Relaxed point defects in Fe7Si4Al2 (P6/mmm)

Each is one defect in a periodic cell, named by the atoms that it adds and removes. Nearby atoms may have rearranged, and its site needn't be the most stable one. Unless it was free, the lattice is the bulk crystal's, which may come from another functional.

One Fe vacancy (Al16Fe55Si32, net moment 113.9 μB), relaxed in r2SCAN:
103
Lattice="4.8724 8.4392 0 4.8724 -8.4392 0 0 0 -15.7155" pbc="T T T"
Al 0 0 -13.867
Fe 3.649 -6.32 -13.769
Fe 4.872 -4.212 -13.772
Fe 1.223 -2.119 -13.769
Fe 3.661 -2.114 -13.772
Fe 6.084 -2.114 -13.772
Fe 2.447 0 -13.769
Fe 7.298 0 -13.769
Fe 1.223 2.119 -13.769
Fe 3.661 2.114 -13.772
Fe 6.084 2.114 -13.772
Fe 4.872 4.212 -13.772
Fe 3.649 6.32 -13.769
Al 2.436 -4.22 -13.16
Al 4.872 0 -13.16
Al 2.436 4.22 -13.16
Si 4.872 -5.616 -11.792
Si 4.872 -2.813 -11.784
Si 2.445 -1.412 -11.792
Si 7.299 -1.412 -11.792
Si 2.445 1.412 -11.792
Si 7.299 1.412 -11.792
Si 4.872 2.813 -11.784
Si 4.872 5.616 -11.792
Al 2.436 -4.22 -10.409
Al 0 0 -10.384
Al 4.872 0 -10.409
Al 2.436 4.22 -10.409
Fe 3.659 -6.337 -9.807
Fe 4.872 -4.222 -9.8
Fe 1.214 -2.103 -9.807
Fe 3.652 -2.109 -9.8
Fe 6.092 -2.109 -9.8
Fe 2.428 0 -9.807
Fe 7.317 0 -9.807
Fe 1.214 2.103 -9.807
Fe 3.652 2.109 -9.8
Fe 6.092 2.109 -9.8
Fe 4.872 4.222 -9.8
Fe 3.659 6.337 -9.807
Si 4.872 -5.627 -7.858
Fe 2.436 -4.22 -7.858
Si 4.872 -2.813 -7.858
Si 2.435 -1.406 -7.858
Si 7.31 -1.406 -7.858
Fe 0 0 -7.858
Fe 4.872 0 -7.858
Si 2.435 1.406 -7.858
Si 7.31 1.406 -7.858
Si 4.872 2.813 -7.858
Fe 2.436 4.22 -7.858
Si 4.872 5.627 -7.858
Fe 3.659 -6.337 -5.908
Fe 4.872 -4.222 -5.916
Fe 1.214 -2.103 -5.908
Fe 3.652 -2.109 -5.916
Fe 6.092 -2.109 -5.916
Fe 2.428 0 -5.908
Fe 7.317 0 -5.908
Fe 1.214 2.103 -5.908
Fe 3.652 2.109 -5.916
Fe 6.092 2.109 -5.916
Fe 4.872 4.222 -5.916
Fe 3.659 6.337 -5.908
Al 2.436 -4.22 -5.307
Al 0 0 -5.331
Al 4.872 0 -5.307
Al 2.436 4.22 -5.307
Si 4.872 -5.616 -3.923
Si 4.872 -2.813 -3.932
Si 2.445 -1.412 -3.923
Si 7.299 -1.412 -3.923
Si 2.445 1.412 -3.923
Si 7.299 1.412 -3.923
Si 4.872 2.813 -3.932
Si 4.872 5.616 -3.923
Al 2.436 -4.22 -2.555
Al 4.872 0 -2.555
Al 2.436 4.22 -2.555
Fe 3.649 -6.32 -1.946
Fe 4.872 -4.212 -1.944
Fe 1.223 -2.119 -1.946
Fe 3.661 -2.114 -1.944
Fe 6.084 -2.114 -1.944
Fe 2.447 0 -1.946
Fe 7.298 0 -1.946
Fe 1.223 2.119 -1.946
Fe 3.661 2.114 -1.944
Fe 6.084 2.114 -1.944
Fe 4.872 4.212 -1.944
Fe 3.649 6.32 -1.946
Al 0 0 -1.848
Si 4.872 -5.625 0
Fe 2.436 -4.22 0
Si 4.872 -2.813 0
Si 2.437 -1.407 0
Si 7.307 -1.407 0
Fe 4.872 0 0
Si 2.437 1.407 0
Si 7.307 1.407 0
Si 4.872 2.813 0
Fe 2.436 4.22 0
Si 4.872 5.625 0
